Relaxed crystal structures

NbGe (Cmcm), relaxed in r2SCAN:
{"group": "Cmcm", "cell": {"a": 3.608, "b": 9.518, "c": 3.895}, "sites": [["Nb", "4c", 0, 0.1348, 0.25], ["Ge", "4c", 0, 0.4093, 0.25]]}

RhGe (Cmcm), relaxed in r2SCAN:
{"group": "Cmcm", "cell": {"a": 3.803, "b": 12.441, "c": 2.783}, "sites": [["Rh", "4c", 0, 0.1814, 0.25], ["Ge", "4c", 0, 0.3884, 0.25]]}

VGe (Cmcm), no spin, relaxed in r2SCAN:
{"group": "Cmcm", "cell": {"a": 3.195, "b": 13.229, "c": 3.037}, "sites": [["V", "4c", 0, 0.1982, 0.25], ["Ge", "4c", 0, 0.4002, 0.25]]}

ThGe (Cmcm), relaxed in r2SCAN:
{"group": "Cmcm", "cell": {"a": 4.206, "b": 11.192, "c": 4.43}, "sites": [["Th", "4c", 0, 0.1329, 0.25], ["Ge", "4c", 0, 0.4031, 0.25]]}

TiGe (Cmcm), relaxed in r2SCAN:
{"group": "Cmcm", "cell": {"a": 3.62, "b": 9.571, "c": 3.688}, "sites": [["Ti", "4c", 0, 0.1385, 0.25], ["Ge", "4c", 0, 0.406, 0.25]]}

AcGe (Cmcm), relaxed in r2SCAN:
{"group": "Cmcm", "cell": {"a": 4.731, "b": 11.89, "c": 4.304}, "sites": [["Ac", "4c", 0, 0.1405, 0.25], ["Ge", "4c", 0, 0.4289, 0.25]]}

PaGe (C2/m), relaxed in r2SCAN:
{"group": "C2/m", "cell": {"a": 10.781, "b": 4.018, "c": 4.328, "beta": 96.48}, "sites": [["Pa", "4i", 0.1294, 0, 0.2315], ["Ge", "4i", 0.4023, 0, 0.2736]]}

PaGe (C2/m), no spin, relaxed in r2SCAN:
{"group": "C2/m", "cell": {"a": 10.759, "b": 4.009, "c": 4.3, "beta": 99.53}, "sites": [["Pa", "4i", 0.1301, 0, 0.2395], ["Ge", "4i", 0.4032, 0, 0.2669]]}
